Relaxed structures from a DFT study of the Al vacancy on Al/Pt-terminated fluorite PtAl2(110)

They can include metastable forms and reference structures, such as a clean host or a free molecule. Learned potentials proposed many of the starting structures, and made any amorphous part.

A slab (Al39Pt20), relaxed in r2SCAN with the first 24 atoms held:
59
Lattice="8.3517 -5.9055 0 8.3517 5.9055 0 0 0 23" pbc="T T F"
Al 6.264 -4.429 6.5
Al 2.088 -1.476 6.5
Al 6.264 -1.476 6.5
Al 10.44 -1.476 6.5
Pt 0 0 6.5
Pt 4.176 0 6.5
Pt 8.352 0 6.5
Pt 12.528 0 6.5
Al 2.088 1.476 6.5
Al 6.264 1.476 6.5
Al 10.44 1.476 6.5
Al 6.264 4.429 6.5
Al 8.352 -4.429 8.588
Pt 6.264 -2.953 8.588
Pt 10.44 -2.953 8.588
Al 4.176 -1.476 8.588
Al 8.352 -1.476 8.588
Al 12.528 -1.476 8.588
Al 4.176 1.476 8.588
Al 8.352 1.476 8.588
Al 12.528 1.476 8.588
Pt 6.264 2.953 8.588
Pt 10.44 2.953 8.588
Al 8.352 4.429 8.588
Al 6.258 -4.414 10.688
Al 2.088 -1.475 10.664
Al 6.272 -1.487 10.675
Al 10.44 -1.495 10.683
Pt 4.189 0.002 10.656
Pt 8.361 -0.002 10.662
Pt 12.518 -0.002 10.662
Pt 16.69 0.002 10.656
Al 2.088 1.46 10.663
Al 6.269 1.491 10.688
Al 10.44 1.494 10.682
Al 6.255 4.419 10.675
Pt 10.44 -2.958 12.746
Al 4.198 -1.462 12.722
Al 8.352 -1.476 12.738
Al 12.527 -1.476 12.738
Al 8.367 1.476 12.731
Al 12.512 1.477 12.731
Al 8.329 4.443 12.722
Al 8.389 -4.434 12.751
Pt 6.263 -2.945 12.805
Al 4.138 1.471 12.752
Pt 6.264 2.96 12.806
Pt 10.439 2.987 12.794
Al 2.087 -1.15 14.581
Al 10.439 -1.382 14.665
Pt 4.255 -0.006 14.74
Pt 16.624 -0.006 14.74
Al 10.439 1.397 14.706
Al 6.275 -1.378 14.762
Al 14.604 -1.377 14.761
Pt 8.364 0.002 14.769
Pt 12.515 0.003 14.769
Al 6.324 1.422 14.754
Al 14.554 1.423 14.754

A slab (Al39Pt20), relaxed in r2SCAN with the first 24 atoms held:
59
Lattice="8.3517 -5.9055 0 8.3517 5.9055 0 0 0 23" pbc="T T F"
Al 6.264 -4.429 6.5
Al 2.088 -1.476 6.5
Al 6.264 -1.476 6.5
Al 10.44 -1.476 6.5
Pt 0 0 6.5
Pt 4.176 0 6.5
Pt 8.352 0 6.5
Pt 12.528 0 6.5
Al 2.088 1.476 6.5
Al 6.264 1.476 6.5
Al 10.44 1.476 6.5
Al 6.264 4.429 6.5
Al 8.352 -4.429 8.588
Pt 6.264 -2.953 8.588
Pt 10.44 -2.953 8.588
Al 4.176 -1.476 8.588
Al 8.352 -1.476 8.588
Al 12.528 -1.476 8.588
Al 4.176 1.476 8.588
Al 8.352 1.476 8.588
Al 12.528 1.476 8.588
Pt 6.264 2.953 8.588
Pt 10.44 2.953 8.588
Al 8.352 4.429 8.588
Al 6.247 -1.46 10.63
Pt 8.358 0.029 10.638
Al 14.599 1.46 10.63
Pt 8.358 5.877 10.637
Al 10.454 -4.411 10.699
Al 10.454 -1.494 10.698
Pt 4.175 0.026 10.672
Pt 12.526 -0.026 10.672
Al 6.263 1.513 10.725
Al 10.455 1.492 10.685
Al 6.263 4.392 10.725
Al 10.455 4.413 10.686
Al 8.323 -4.416 12.584
Al 8.323 -1.489 12.584
Pt 6.242 -2.953 12.698
Al 4.199 -1.468 12.726
Al 12.551 1.468 12.726
Pt 10.403 -2.953 12.809
Al 12.51 -1.492 12.781
Al 4.158 1.492 12.781
Al 8.392 1.452 12.753
Pt 10.453 2.952 12.823
Al 8.392 4.453 12.752
Pt 6.305 2.953 12.905
Al 14.806 -1.165 14.644
Al 2.069 -1.117 14.558
Al 10.421 1.115 14.557
Al 6.453 1.166 14.644
Pt 8.421 -5.564 14.714
Pt 8.42 -0.341 14.714
Pt 4.287 -0.055 14.754
Pt 12.64 0.055 14.754
Al 6.214 -4.328 14.875
Al 8.747 -2.953 14.929
Al 6.213 -1.578 14.875

A slab (Al39Pt20), relaxed in r2SCAN with the first 24 atoms held:
59
Lattice="8.3517 -5.9055 0 8.3517 5.9055 0 0 0 23" pbc="T T F"
Al 6.264 -4.429 6.5
Al 2.088 -1.476 6.5
Al 6.264 -1.476 6.5
Al 10.44 -1.476 6.5
Pt 0 0 6.5
Pt 4.176 0 6.5
Pt 8.352 0 6.5
Pt 12.528 0 6.5
Al 2.088 1.476 6.5
Al 6.264 1.476 6.5
Al 10.44 1.476 6.5
Al 6.264 4.429 6.5
Al 8.352 -4.429 8.588
Pt 6.264 -2.953 8.588
Pt 10.44 -2.953 8.588
Al 4.176 -1.476 8.588
Al 8.352 -1.476 8.588
Al 12.528 -1.476 8.588
Al 4.176 1.476 8.588
Al 8.352 1.476 8.588
Al 12.528 1.476 8.588
Pt 6.264 2.953 8.588
Pt 10.44 2.953 8.588
Al 8.352 4.429 8.588
Pt 4.176 -0.027 10.613
Pt 12.528 0.016 10.648
Al 6.254 -4.396 10.706
Al 10.411 -4.431 10.67
Al 6.285 -1.487 10.681
Al 10.437 -1.511 10.702
Pt 8.377 0.004 10.671
Pt 16.678 0.003 10.67
Al 6.292 1.475 10.67
Al 10.449 1.509 10.706
Al 6.266 4.394 10.702
Al 10.418 4.419 10.681
Al 4.175 1.509 12.53
Al 12.528 -1.428 12.639
Al 8.362 -4.393 12.732
Al 8.375 -1.473 12.744
Al 4.176 -1.441 12.717
Al 8.341 1.513 12.733
Al 8.329 4.432 12.744
Pt 10.464 -2.963 12.83
Pt 6.246 -2.902 12.84
Al 12.528 1.47 12.768
Pt 6.239 2.942 12.832
Pt 10.457 3.003 12.839
Al 2.178 -1.029 14.548
Al 6.173 -1.026 14.547
Pt 4.174 0.348 14.645
Pt 8.324 -5.866 14.728
Pt 8.381 0.039 14.728
Al 10.539 1.346 14.675
Al 14.517 1.346 14.676
Al 10.337 -1.386 14.761
Al 14.719 -1.385 14.761
Pt 12.528 -0.191 14.809
Al 4.177 2.878 14.903
